Relaxed crystal structures

Cs2KTlCl6 (Fm-3m), relaxed in HSEsol:
{"group": "Fm-3m", "cell": {"a": 10.999}, "sites": [["Cs", "8c", 0.25, 0.25, 0.25], ["K", "4a", 0, 0, 0], ["Tl", "4b", 0.5, 0.5, 0.5], ["Cl", "24e", 0.2675, 0, 0]]}

Cs2NaTlF6 (Fm-3m), relaxed in HSEsol:
{"group": "Fm-3m", "cell": {"a": 8.933}, "sites": [["Cs", "8c", 0.25, 0.25, 0.25], ["Na", "4a", 0, 0, 0], ["Tl", "4b", 0.5, 0.5, 0.5], ["F", "24e", 0.2592, 0, 0]]}

CsCdF3 (Pm-3m), relaxed in HSEsol:
{"group": "Pm-3m", "cell": {"a": 4.439}, "sites": [["Cs", "1a", 0, 0, 0], ["Cd", "1b", 0.5, 0.5, 0.5], ["F", "3c", 0, 0.5, 0.5]]}

CsHgF3 (Pm-3m), relaxed in HSEsol:
{"group": "Pm-3m", "cell": {"a": 4.542}, "sites": [["Cs", "1a", 0, 0, 0], ["Hg", "1b", 0.5, 0.5, 0.5], ["F", "3c", 0, 0.5, 0.5]]}

CsHfO2F (P4/mmm), relaxed in HSEsol:
{"group": "P4/mmm", "cell": {"a": 4.127, "c": 4.424}, "sites": [["Cs", "1d", 0.5, 0.5, 0.5], ["Hf", "1a", 0, 0, 0], ["O", "2f", 0, 0.5, 0], ["F", "1b", 0, 0, 0.5]]}

KHfO2F (P4/mmm), relaxed in HSEsol:
{"group": "P4/mmm", "cell": {"a": 4.066, "c": 4.223}, "sites": [["K", "1d", 0.5, 0.5, 0.5], ["Hf", "1a", 0, 0, 0], ["O", "2f", 0, 0.5, 0], ["F", "1b", 0, 0, 0.5]]}

CsLuHf2O6 (P-3m1), relaxed in HSEsol:
{"group": "P-3m1", "cell": {"a": 3.499, "c": 12.659}, "sites": [["Lu", "1a", 0, 0, 0], ["Cs", "1b", 0, 0, 0.5], ["Hf", "2d", "1/3", "2/3", 0.2345], ["O", "2d", "1/3", "2/3", 0.0746], ["O", "2c", 0, 0, 0.1964], ["O", "2d", "2/3", "1/3", 0.3241]]}

CsLu3O4F2 (P-3m1), relaxed in HSEsol:
{"group": "P-3m1", "cell": {"a": 3.659, "c": 12.993}, "sites": [["Lu", "1a", 0, 0, 0], ["Cs", "1b", 0, 0, 0.5], ["Lu", "2d", "1/3", "2/3", 0.225], ["O", "2d", "1/3", "2/3", 0.0672], ["O", "2c", 0, 0, 0.21], ["F", "2d", "2/3", "1/3", 0.352]]}

CsTl4F5 (I4), relaxed in HSEsol:
{"group": "I4", "cell": {"a": 8.955, "c": 5.686}, "sites": [["Cs", "2a", 0, 0, 0.97], ["F", "2a", 0, 0, 0.4654], ["Tl", "8c", 0.3012, 0.0894, 0.4792], ["F", "8c", 0.3311, 0.0804, 0.0243]]}

Cs2LiTlF6 (Fm-3m), relaxed in HSEsol:
{"group": "Fm-3m", "cell": {"a": 8.691}, "sites": [["Cs", "8c", 0.25, 0.25, 0.25], ["Li", "4a", 0, 0, 0], ["Tl", "4b", 0.5, 0.5, 0.5], ["F", "24e", 0.2512, 0, 0]]}

Cs2MgHgF6 (Fm-3m), relaxed in HSEsol:
{"group": "Fm-3m", "cell": {"a": 8.648}, "sites": [["Cs", "8c", 0.25, 0.25, 0.25], ["Mg", "4a", 0, 0, 0], ["Hg", "4b", 0.5, 0.5, 0.5], ["F", "24e", 0.2332, 0, 0]]}

Cs2HgZnF6 (Fm-3m), relaxed in HSEsol:
{"group": "Fm-3m", "cell": {"a": 8.69}, "sites": [["Cs", "8c", 0.25, 0.25, 0.25], ["Zn", "4a", 0, 0, 0], ["Hg", "4b", 0.5, 0.5, 0.5], ["F", "24e", 0.2351, 0, 0]]}

Cs2MgHgF6 (R-3m), relaxed in HSEsol:
{"group": "R-3m", "cell": {"a": 6.259, "c": 30.717}, "sites": [["Cs", "6c", 0, 0, 0.1303], ["Cs", "6c", 0, 0, 0.2816], ["Hg", "6c", 0, 0, 0.4043], ["Mg", "3a", 0, 0, 0], ["Mg", "3b", 0, 0, 0.5], ["F", "18h", 0.1448, 0.8552, 0.4602], ["F", "18h", 0.1822, 0.8178, 0.6297]]}

Cs2MgHgF6 (P63/mmc), relaxed in HSEsol:
{"group": "P6_3/mmc", "cell": {"a": 6.238, "c": 20.197}, "sites": [["Cs", "2a", 0, 0, 0], ["Cs", "2d", "2/3", "1/3", 0.25], ["Cs", "4f", "1/3", "2/3", 0.1365], ["Hg", "4f", "2/3", "1/3", 0.0675], ["Mg", "4e", 0, 0, 0.1827], ["F", "6g", 0.5, 0, 0], ["F", "12k", 0.8456, 0.6912, 0.1301], ["F", "6h", 0.1374, 0.2748, 0.25]]}
